Relaxed structures from a DFT study of these cases:
- a Ga dangling bond (backed by two As and one O) with added H near the interface of Al2O3 on Ga-terminated GaAs(001)
- a Ga dangling bond (backed by two As and one O) near the interface of Al2O3 on Ga-terminated GaAs(001)

They can include metastable forms and reference structures, such as a clean host or a free molecule. Learned potentials proposed many of the starting structures, and made any amorphous part.

A periodic cell (Al56As48Ga56H3O95, net moment 1 μB), relaxed in r2SCAN:
258
Lattice="11.3358 0 0 0 11.3358 0 -0.0466 0.1965 31.2178" pbc="T T T"
Ga 8.672 8.694 0.166
Ga 2.58 8.816 0.236
Ga 8.168 2.74 0.265
O 1.736 4.08 0.257
Ga 5.796 5.497 0.329
Ga 0.137 11.25 0.317
Ga 5.272 0.465 0.495
Ga 2.868 2.898 0.991
As 9.823 4.285 1.383
As 1.27 7.144 1.471
As 7.067 7.261 1.485
As 4.107 10.049 1.708
As 9.906 10.051 1.745
As 1.343 1.325 1.92
As 6.972 1.45 1.875
As 4.376 4.432 1.964
Ga 8.465 5.735 2.911
Ga 11.227 2.958 2.993
Ga 2.698 5.835 3.038
Ga 5.616 8.599 3.005
Ga 11.315 8.527 3.054
Ga 8.458 0.038 3.198
Ga 5.708 2.947 3.337
Ga 2.791 11.339 3.303
As 9.864 7.114 4.435
As 9.855 1.555 4.51
As 1.336 4.339 4.451
As 4.162 7.223 4.46
As 7.004 9.956 4.528
As 4.212 1.489 4.627
As 7.144 4.422 4.561
As 1.339 9.914 4.596
Ga 11.27 0.092 5.916
Ga 2.744 2.936 5.941
Ga 11.273 5.738 5.903
Ga 5.585 5.784 5.872
Ga 8.465 8.54 5.886
Ga 5.629 0.052 6.006
Ga 8.485 2.949 5.974
Ga 2.806 8.572 5.998
As 4.193 4.363 7.323
As 7.036 7.144 7.302
As 9.855 9.994 7.317
As 1.358 1.481 7.359
As 7.044 1.528 7.359
As 9.898 4.337 7.381
As 1.344 7.154 7.351
As 4.236 9.956 7.43
Ga 8.476 0.104 8.739
Ga 2.787 0.062 8.79
Ga 5.597 2.937 8.764
Ga 11.282 2.898 8.784
Ga 2.762 5.749 8.752
Ga 8.432 5.74 8.764
Ga 11.276 8.599 8.769
Ga 5.698 8.512 8.88
H 6.712 7.413 9.909
As 4.186 1.513 10.182
As 9.858 1.489 10.211
As 1.359 4.334 10.158
As 7.007 4.341 10.207
As 4.106 7.177 10.229
As 9.83 7.192 10.168
As 1.346 10.01 10.225
As 7.065 10.087 10.192
Ga 11.283 5.776 11.539
Ga 5.622 0.116 11.603
Ga 2.746 2.921 11.575
Ga 8.396 2.874 11.622
Ga 5.591 5.799 11.61
Ga 8.427 8.622 11.604
Ga 11.278 0.1 11.657
Ga 2.74 8.607 11.697
As 9.887 4.321 12.916
As 4.145 4.343 12.957
As 6.976 7.264 13.037
As 4.25 10.041 13.04
As 1.372 1.539 13.051
As 6.992 1.47 13.109
As 1.31 7.125 13.058
As 9.875 9.977 13.058
Ga 8.477 5.769 14.233
Ga 2.88 0.168 14.434
Ga 5.483 2.952 14.408
Ga 11.268 2.99 14.435
Ga 2.77 5.699 14.444
Ga 11.299 8.592 14.508
Ga 8.43 11.317 14.498
Ga 5.541 8.611 14.596
As 6.988 4.45 15.573
As 9.866 1.497 15.799
As 9.824 7.044 15.821
As 1.579 9.974 15.778
As 3.996 7.189 15.893
As 4.114 1.648 15.99
As 1.35 4.317 15.955
As 7.08 9.957 16.087
Ga 8.216 2.901 16.884
Ga 0.218 0.197 16.971
Ga 5.615 5.819 17.041
Ga 5.807 0.4 17.222
Ga 0.156 5.982 17.319
Ga 8.203 8.022 17.344
Ga 2.375 2.724 17.601
Ga 2.644 8.581 17.678
O 6.987 1.786 17.881
O 0.899 7.683 17.899
H 5.03 4.752 18.038
O 6.662 7.157 17.95
O 1.283 1.242 18.187
O 11.16 10.413 18.424
O 8.7 3.702 18.451
O 4.311 8.398 18.642
O 4.782 11.232 18.69
Al 11.102 8.706 18.809
O 11.25 5.09 18.923
O 9.425 8.008 18.86
O 2.822 3.888 18.998
O 2.311 9.984 19.217
Al 7.541 2.437 19.496
Al 5.818 7.622 19.538
Al 1.113 11.296 19.554
Al 10.025 3.878 19.673
Al 4.012 9.753 19.786
Al 5.207 0.79 20.107
O 6.386 3.782 20.079
Al 4.384 4.049 20.078
Al 1.382 4.755 20.12
O 4.92 6.063 20.218
O 6.919 0.758 20.314
O 9.13 2.31 20.306
O 0.338 3.172 20.344
O 1.881 6.603 20.278
O 7.342 6.912 20.4
O 6.073 9.309 20.435
Al 8.881 7.689 20.581
O -0.02 8.601 20.587
O 4.351 2.234 20.692
Al 7.234 5.201 20.805
O 10.897 11.285 20.771
O 9.047 4.915 20.859
O 1.856 0.887 21
Al 3.465 6.699 21.037
O 8.737 9.369 21.115
O 3.829 8.45 21.162
Al 7.332 10.504 21.2
O 4.28 11.017 21.185
O 3.082 4.658 21.27
Al 9.739 1.132 21.352
Al 0.576 7.077 21.408
Al 10.405 9.806 21.591
Al 0.9 2.214 21.665
O 0.315 5.293 21.654
Al 3.387 1.188 21.825
O 9.89 7.136 22.05
O 8.568 0.247 22.225
Al 5.019 9.281 22.244
Al 9.996 5.262 22.393
O 6.761 5.209 22.524
O 10.771 1.849 22.62
O 2.168 2.743 22.816
O 6.471 10.332 22.841
O 3.544 6.553 22.911
Al 2.978 4.486 23.028
O 1.053 7.685 23.019
O 6.037 7.875 23.029
O 6.677 2.111 23.259
O 9.025 3.854 23.313
Al 5.391 6.188 23.32
O 10.753 9.693 23.325
O 3.987 0.851 23.463
Al 7.234 3.796 23.505
O 4.629 4.371 23.614
O 3.726 9.406 23.606
Al 7.66 0.348 23.754
Al 10.65 7.62 23.828
Al 2.65 7.919 23.795
Al 9.845 2.457 24.004
O 10.639 5.824 24.028
Al 7.138 8.86 24.083
O 1.491 0.691 24.281
Al 5.339 1.621 24.274
Al 0.379 10.672 24.474
Al 3.08 10.894 24.463
Al 1.543 2.573 24.614
O 2.03 4.443 24.559
O 8.246 10.19 24.567
O 8.773 7.808 24.68
O 8.763 1.394 24.84
O 11.162 3.084 24.963
O 1.76 9.691 25.021
O 5.298 6.284 25.075
O 6.422 0.498 25.211
O 6.817 4.21 25.154
Al 5.005 4.454 25.403
Al 10.873 4.804 25.401
O 4.682 2.647 25.519
O 2.327 7.183 25.472
Al 9.478 9.383 25.507
O 11.017 8.169 25.574
O 6.113 8.955 25.619
O 10.606 10.778 25.827
O 3.986 11.392 25.945
Al 2.247 5.461 26.019
Al 1.333 8.461 26.235
O 9.392 5.127 26.332
Al 5.854 7.333 26.339
Al 7.794 1.15 26.42
O 2.033 2.306 26.377
Al 5.649 10.522 26.373
Al 8.964 7.095 26.501
Al 3.708 1.73 26.608
O 3.757 4.863 26.648
Al 7.604 4.567 26.71
O 0.628 5.233 26.741
O 7.339 6.502 26.815
O 7.927 2.781 27.042
O 8.872 8.907 27.099
O 4.615 7.228 27.585
Al 10.543 11.087 27.556
O 6.684 11.49 27.613
O 9.079 0.683 27.805
Al 0.868 2.297 27.775
O 6.055 4.524 27.8
O 2.091 9.011 27.758
O 4.833 9.833 27.85
O 0.707 0.552 28.021
O 10.679 3.159 27.992
O 9.949 6.913 27.996
Al 10.406 5.171 28.101
O 4.356 1.677 28.223
Al 4.514 5.533 28.264
Al 9.019 2.652 28.432
Al 3.75 8.532 28.392
O 11.011 9.695 28.509
O 8.636 4.512 28.754
Al 9.659 8.544 28.765
Al 4.835 11.31 28.774
Al 1.428 10.349 28.918
O 1.865 2.834 29.125
O 3.044 5.374 29.128
Al 7.697 11.452 29.22
Al 6.958 4.857 29.292
O 3.027 11.288 29.294
Al 3.142 1.715 29.54
O 0.107 5.343 29.583
O 5.692 6.034 29.734
O 8.43 9.838 29.715
Al 1.72 4.571 29.8
O 8.29 1.844 29.88
O 3.524 8.475 30.072
O 6.014 11.445 30.088
H 10.782 0.955 30.4
O 9.789 7.721 30.47
O 1.178 10.135 30.704
O 6.905 4.217 30.926
O 3.947 1.967 31.062
Ga 10.863 6.256 31.14

A periodic cell (Al56As48Ga56H3O95, net moment 1 μB), relaxed in r2SCAN:
258
Lattice="11.3358 0 0 0 11.3358 0 -0.0466 0.1965 31.2178" pbc="T T T"
Ga 8.669 8.685 0.161
Ga 2.583 8.808 0.23
Ga 8.169 2.725 0.254
O 1.738 4.079 0.253
Ga 5.794 5.49 0.324
Ga 0.139 11.245 0.313
Ga 5.288 0.468 0.484
Ga 2.866 2.894 0.987
As 9.832 4.249 1.355
As 1.273 7.135 1.463
As 7.072 7.246 1.481
As 4.143 10.035 1.673
As 9.901 10.046 1.737
As 1.348 1.315 1.915
As 6.974 1.452 1.881
As 4.375 4.428 1.959
Ga 8.471 5.684 2.869
Ga 11.225 2.943 2.992
Ga 2.702 5.83 3.038
Ga 11.308 8.515 3.036
Ga 5.626 8.592 3.003
Ga 8.456 0.027 3.198
Ga 5.708 2.956 3.339
Ga 2.841 11.33 3.255
As 1.335 4.328 4.446
As 9.863 7.049 4.377
As 9.843 1.548 4.517
As 4.176 7.214 4.461
As 1.388 9.906 4.523
As 7.007 9.948 4.541
As 4.213 1.493 4.614
As 7.147 4.425 4.565
Ga 0.006 0.091 5.829
Ga 8.436 8.421 5.816
Ga 2.736 2.929 5.941
Ga 11.276 5.731 5.897
Ga 5.598 5.791 5.896
Ga 5.627 0.069 6.005
Ga 8.475 2.953 5.99
Ga 2.795 8.563 5.973
As 10.152 9.663 7.005
As 4.175 4.37 7.318
As 1.385 7.112 7.348
As 1.323 1.49 7.36
As 6.974 1.593 7.379
As 9.879 4.357 7.387
As 7.005 7.169 7.365
As 4.18 10.004 7.39
H 9.146 10.682 7.932
Ga 2.756 0.09 8.793
Ga 11.256 2.921 8.795
Ga 5.547 2.978 8.776
Ga 8.419 5.747 8.787
Ga 2.8 5.752 8.768
Ga 0.007 8.523 8.78
Ga 5.604 8.609 8.799
Ga 8.263 0.307 8.96
As 4.171 1.517 10.195
As 1.358 4.348 10.158
As 6.993 4.35 10.226
As 4.168 7.205 10.211
As 9.821 7.199 10.18
As 1.336 10.014 10.226
As 6.982 10.039 10.237
As 9.847 1.56 10.287
Ga 5.58 0.102 11.638
Ga 2.729 2.927 11.581
Ga 5.592 5.81 11.627
Ga 11.278 5.781 11.55
Ga 8.421 8.629 11.622
Ga 11.262 0.104 11.67
Ga 8.383 2.922 11.682
Ga 2.757 8.605 11.683
As 4.13 4.359 12.957
As 9.88 4.36 12.956
As 1.356 1.548 13.061
As 6.968 1.475 13.117
As 1.311 7.139 13.052
As 6.968 7.275 13.053
As 4.212 10.047 13.075
As 9.857 9.989 13.068
Ga 8.469 5.799 14.264
Ga 5.467 2.965 14.413
Ga 11.256 3 14.448
Ga 2.758 5.711 14.449
Ga 2.852 0.181 14.456
Ga 11.294 8.601 14.505
Ga 8.409 11.331 14.508
Ga 5.524 8.622 14.61
As 6.976 4.46 15.579
As 9.852 1.505 15.806
As 9.822 7.067 15.838
As 1.56 9.981 15.79
As 3.985 7.193 15.904
As 4.101 1.661 15.998
As 1.344 4.324 15.962
As 7.067 9.966 16.097
Ga 8.204 2.91 16.889
Ga 0.199 0.203 16.98
Ga 5.606 5.823 17.051
Ga 5.795 0.411 17.226
Ga 0.15 5.988 17.325
Ga 8.196 8.035 17.356
Ga 2.365 2.729 17.608
Ga 2.636 8.586 17.686
O 6.976 1.794 17.886
O 0.893 7.688 17.907
H 5.023 4.754 18.048
O 6.656 7.163 17.955
O 1.271 1.246 18.192
O 11.149 10.417 18.433
O 8.694 3.708 18.454
O 4.306 8.403 18.645
O 4.774 11.238 18.693
Al 11.095 8.71 18.816
O 11.244 5.095 18.926
O 9.419 8.012 18.87
O 2.814 3.894 19.003
O 2.305 9.988 19.22
Al 7.535 2.44 19.5
Al 5.812 7.627 19.543
Al 1.107 11.299 19.558
Al 10.021 3.882 19.674
Al 4.007 9.759 19.789
Al 5.202 0.795 20.111
O 6.382 3.785 20.083
Al 4.38 4.054 20.079
Al 1.378 4.759 20.122
O 4.916 6.067 20.22
O 6.915 0.761 20.316
O 9.127 2.313 20.306
O 0.334 3.175 20.345
O 1.878 6.607 20.279
O 7.336 6.916 20.405
O 6.07 9.313 20.436
Al 8.876 7.691 20.588
O -0.022 8.605 20.593
O 4.347 2.239 20.694
Al 7.231 5.204 20.807
O 10.895 11.288 20.776
O 9.044 4.918 20.861
O 1.854 0.891 21.001
Al 3.462 6.702 21.04
O 8.733 9.37 21.121
O 3.827 8.453 21.164
Al 7.329 10.507 21.2
O 4.276 11.022 21.188
O 3.079 4.662 21.272
Al 9.736 1.136 21.353
Al 0.574 7.08 21.41
Al 10.401 9.809 21.595
Al 0.897 2.218 21.665
O 0.312 5.296 21.655
Al 3.382 1.194 21.828
O 9.888 7.137 22.053
O 8.567 0.249 22.224
Al 5.018 9.284 22.246
Al 9.994 5.263 22.394
O 6.76 5.212 22.526
O 10.77 1.852 22.62
O 2.168 2.743 22.815
O 6.469 10.335 22.841
O 3.544 6.556 22.914
Al 2.978 4.488 23.03
O 1.052 7.686 23.02
O 6.036 7.876 23.027
O 6.676 2.113 23.256
O 9.025 3.856 23.313
Al 5.39 6.19 23.32
O 10.751 9.693 23.327
O 3.986 0.854 23.464
Al 7.234 3.797 23.504
O 4.628 4.372 23.614
O 3.727 9.408 23.608
Al 7.658 0.348 23.753
Al 10.649 7.619 23.828
Al 2.648 7.922 23.797
Al 9.844 2.458 24.004
O 10.639 5.824 24.028
Al 7.139 8.86 24.082
O 1.491 0.69 24.28
Al 5.339 1.624 24.272
Al 0.38 10.671 24.473
Al 3.08 10.895 24.463
Al 1.543 2.572 24.613
O 2.028 4.443 24.559
O 8.246 10.191 24.566
O 8.773 7.808 24.678
O 8.763 1.393 24.837
O 11.162 3.082 24.963
O 1.76 9.688 25.018
O 5.3 6.284 25.075
O 6.42 0.499 25.206
O 6.818 4.21 25.153
Al 5.008 4.454 25.403
Al 10.876 4.803 25.4
O 4.684 2.647 25.519
O 2.327 7.182 25.472
Al 9.478 9.384 25.505
O 11.017 8.167 25.574
O 6.114 8.954 25.617
O 10.608 10.777 25.826
O 3.986 11.391 25.945
Al 2.248 5.46 26.019
Al 1.332 8.46 26.234
O 9.395 5.124 26.33
Al 5.858 7.332 26.337
Al 7.796 1.147 26.415
O 2.034 2.304 26.375
Al 5.651 10.521 26.369
Al 8.966 7.094 26.499
Al 3.71 1.729 26.606
O 3.758 4.862 26.646
Al 7.607 4.565 26.708
O 0.63 5.231 26.74
O 7.343 6.5 26.813
O 7.929 2.778 27.038
O 8.874 8.905 27.097
O 4.619 7.226 27.583
Al 10.547 11.084 27.554
O 6.69 11.484 27.605
O 9.083 0.68 27.8
Al 0.87 2.294 27.774
O 6.057 4.52 27.795
O 2.093 9.011 27.754
O 4.835 9.831 27.847
O 0.71 0.549 28.019
O 10.682 3.155 27.989
O 9.95 6.911 27.994
Al 10.408 5.168 28.097
O 4.358 1.674 28.222
Al 4.517 5.531 28.261
Al 9.021 2.646 28.427
Al 3.751 8.529 28.386
O 11.014 9.692 28.507
O 8.637 4.507 28.75
Al 9.661 8.541 28.764
Al 4.835 11.306 28.772
Al 1.43 10.345 28.917
O 1.867 2.83 29.123
O 3.046 5.371 29.124
Al 7.701 11.445 29.21
Al 6.959 4.849 29.289
O 3.029 11.284 29.294
Al 3.145 1.712 29.539
O 0.111 5.339 29.577
O 5.695 6.028 29.73
O 8.432 9.831 29.709
Al 1.722 4.567 29.795
O 8.29 1.835 29.871
O 3.522 8.465 30.064
O 6.022 11.445 30.076
H 10.781 0.946 30.394
O 9.792 7.715 30.469
O 1.18 10.129 30.702
O 6.903 4.205 30.921
O 3.951 1.964 31.06
Ga 10.867 6.248 31.134

A periodic cell (Al56As48Ga56H3O95, charge -1), relaxed in r2SCAN:
258
Lattice="11.3358 0 0 0 11.3358 0 -0.0466 0.1965 31.2178" pbc="T T T"
O 1.767 4.1 0.238
Ga 8.671 8.685 0.174
Ga 2.577 8.804 0.24
Ga 8.172 2.721 0.262
Ga 5.792 5.483 0.336
Ga 0.131 11.244 0.325
Ga 5.298 0.474 0.488
Ga 2.866 2.901 0.991
As 9.835 4.236 1.348
As 1.268 7.137 1.475
As 7.069 7.241 1.478
As 4.162 10.031 1.65
As 9.9 10.044 1.753
As 1.351 1.319 1.912
As 6.975 1.455 1.891
As 4.375 4.426 1.973
Ga 8.486 5.678 2.863
Ga 11.221 2.937 3.01
Ga 5.625 8.59 3.012
Ga 2.699 5.831 3.055
Ga 11.311 8.513 3.076
Ga 8.453 0.026 3.22
Ga 2.867 11.327 3.233
Ga 5.708 2.958 3.359
As 9.822 7.053 4.377
As 9.829 1.561 4.534
As 1.32 4.337 4.459
As 4.169 7.22 4.473
As 1.409 9.944 4.508
As 4.202 1.5 4.617
As 7.146 4.436 4.567
As 6.982 9.959 4.554
Ga 11.296 0.08 5.863
Ga 2.718 2.925 5.949
Ga 5.591 5.79 5.903
Ga 11.268 5.772 5.905
Ga 8.41 8.47 5.873
Ga 5.613 0.088 6.019
Ga 8.456 2.961 6.005
Ga 2.763 8.565 5.976
As 10.49 9.307 6.679
As 4.19 4.341 7.323
As 1.3 1.495 7.372
As 6.992 1.572 7.403
As 9.877 4.368 7.391
As 1.391 7.106 7.387
As 6.98 7.171 7.382
As 4.168 10.003 7.395
H 9.257 10.695 7.905
Ga 2.737 0.087 8.792
Ga 8.382 0.204 8.846
Ga 11.244 2.926 8.812
Ga 5.561 2.955 8.78
Ga 2.82 5.735 8.758
Ga 8.413 5.756 8.789
Ga 5.596 8.618 8.816
Ga 11.289 8.557 8.794
As 4.162 1.512 10.198
As 1.36 4.352 10.164
As 6.988 4.352 10.231
As 4.162 7.203 10.222
As 9.807 7.199 10.205
As 1.321 10.02 10.243
As 7.004 10.062 10.213
As 9.82 1.552 10.279
Ga 5.591 0.097 11.618
Ga 2.723 2.926 11.58
Ga 5.588 5.813 11.628
Ga 11.272 5.779 11.551
Ga 8.399 8.635 11.617
Ga 11.251 0.124 11.663
Ga 8.38 2.918 11.673
Ga 2.749 8.609 11.681
As 4.126 4.359 12.96
As 9.876 4.353 12.959
As 1.352 1.55 13.07
As 6.962 1.475 13.118
As 1.304 7.141 13.056
As 6.963 7.276 13.062
As 4.219 10.047 13.07
As 9.85 9.994 13.064
Ga 8.468 5.798 14.261
Ga 2.854 0.179 14.447
Ga 5.464 2.963 14.409
Ga 11.251 2.998 14.45
Ga 2.75 5.711 14.444
Ga 11.287 8.606 14.498
Ga 8.405 11.331 14.502
Ga 5.522 8.623 14.607
As 6.974 4.458 15.581
As 9.847 1.502 15.811
As 9.819 7.069 15.84
As 1.559 9.982 15.789
As 3.985 7.187 15.905
As 4.098 1.661 16
As 1.339 4.325 15.965
As 7.065 9.968 16.1
Ga 8.2 2.907 16.889
Ga 0.198 0.203 16.978
Ga 5.607 5.819 17.053
Ga 5.791 0.409 17.223
Ga 0.146 5.988 17.322
Ga 8.193 8.039 17.352
Ga 2.364 2.731 17.603
Ga 2.642 8.575 17.665
O 6.969 1.796 17.894
O 0.897 7.684 17.911
O 6.657 7.161 17.96
H 5.023 4.755 18.062
O 1.267 1.249 18.196
O 11.146 10.418 18.435
O 8.69 3.706 18.459
O 4.305 8.403 18.651
O 4.772 11.232 18.695
Al 11.099 8.71 18.813
O 11.241 5.096 18.93
O 9.422 8.013 18.871
O 2.808 3.894 19.008
O 2.299 9.99 19.225
Al 7.535 2.444 19.5
Al 5.813 7.63 19.542
Al 1.106 11.302 19.555
Al 10.019 3.884 19.675
Al 3.996 9.759 19.787
Al 5.204 0.792 20.108
O 6.382 3.787 20.09
Al 4.38 4.055 20.076
Al 1.377 4.759 20.119
O 4.92 6.072 20.227
O 6.915 0.76 20.32
O 9.124 2.315 20.312
O 0.331 3.176 20.349
O 1.881 6.605 20.282
O 7.338 6.919 20.408
O 6.073 9.312 20.444
Al 8.879 7.693 20.586
O -0.02 8.605 20.592
O 4.348 2.237 20.69
Al 7.229 5.208 20.809
O 10.895 11.291 20.777
O 9.043 4.92 20.863
O 1.853 0.893 21.004
Al 3.464 6.703 21.042
O 8.736 9.372 21.122
O 3.823 8.456 21.167
Al 7.331 10.508 21.202
O 4.276 11.021 21.189
O 3.086 4.664 21.276
Al 9.737 1.137 21.355
Al 0.576 7.081 21.41
Al 10.405 9.81 21.591
Al 0.898 2.22 21.668
O 0.313 5.297 21.656
Al 3.385 1.194 21.825
O 9.889 7.139 22.053
O 8.567 0.251 22.226
Al 5.02 9.286 22.241
Al 9.995 5.265 22.393
O 6.763 5.216 22.528
O 10.771 1.852 22.622
O 2.168 2.748 22.817
O 6.471 10.337 22.842
O 3.545 6.559 22.917
Al 2.982 4.492 23.033
O 1.053 7.687 23.02
O 6.037 7.879 23.028
O 6.677 2.118 23.256
O 9.027 3.857 23.312
Al 5.392 6.193 23.322
O 10.754 9.696 23.323
O 3.987 0.859 23.462
Al 7.236 3.801 23.506
O 4.632 4.375 23.618
O 3.73 9.411 23.607
Al 7.659 0.349 23.753
Al 10.648 7.621 23.827
Al 2.649 7.926 23.799
Al 9.846 2.46 24.005
O 10.639 5.826 24.027
Al 7.139 8.864 24.083
O 1.493 0.692 24.28
Al 5.34 1.626 24.273
Al 0.381 10.673 24.471
Al 3.082 10.898 24.462
Al 1.544 2.577 24.615
O 2.028 4.448 24.56
O 8.249 10.192 24.566
O 8.774 7.811 24.676
O 8.766 1.392 24.835
O 11.163 3.086 24.961
O 1.761 9.688 25.012
O 5.306 6.288 25.075
O 6.421 0.5 25.202
O 6.825 4.215 25.155
Al 5.016 4.456 25.408
Al 10.876 4.806 25.401
O 4.687 2.649 25.521
O 2.327 7.185 25.473
Al 9.48 9.385 25.507
O 11.018 8.17 25.57
O 6.115 8.958 25.618
O 10.611 10.777 25.825
O 3.986 11.395 25.942
Al 2.248 5.463 26.025
Al 1.331 8.464 26.234
O 9.395 5.129 26.326
Al 5.861 7.336 26.338
Al 7.801 1.143 26.416
O 2.034 2.307 26.374
Al 5.652 10.526 26.374
Al 8.965 7.097 26.503
Al 3.71 1.731 26.608
O 3.762 4.864 26.637
Al 7.611 4.566 26.718
O 0.628 5.235 26.739
O 7.343 6.504 26.816
O 7.928 2.775 27.032
O 8.874 8.907 27.096
O 4.621 7.233 27.579
Al 10.55 11.086 27.555
O 6.702 11.479 27.596
O 2.091 9.018 27.748
O 9.09 0.684 27.793
Al 0.868 2.297 27.776
O 6.048 4.521 27.785
O 4.83 9.836 27.847
O 0.712 0.551 28.017
O 10.678 3.157 27.985
O 9.949 6.914 27.993
Al 10.401 5.172 28.101
O 4.355 1.671 28.223
Al 4.508 5.538 28.257
Al 9.018 2.643 28.425
Al 3.745 8.53 28.384
O 11.015 9.69 28.502
O 8.619 4.509 28.73
Al 9.658 8.544 28.773
Al 4.821 11.303 28.785
Al 1.428 10.343 28.927
O 1.871 2.839 29.116
O 3.006 5.408 29.07
Al 7.7 11.443 29.213
Al 6.941 4.837 29.29
O 3.021 11.289 29.297
Al 3.14 1.717 29.545
O 0.098 5.336 29.578
O 5.665 6.003 29.731
O 8.434 9.832 29.706
Al 1.717 4.582 29.784
O 8.284 1.833 29.864
O 3.505 8.473 30.057
O 6.024 11.447 30.069
H 10.779 0.932 30.39
O 9.792 7.717 30.469
O 1.174 10.127 30.705
O 6.902 4.199 30.919
O 3.958 1.97 31.056
Ga 10.867 6.248 31.149
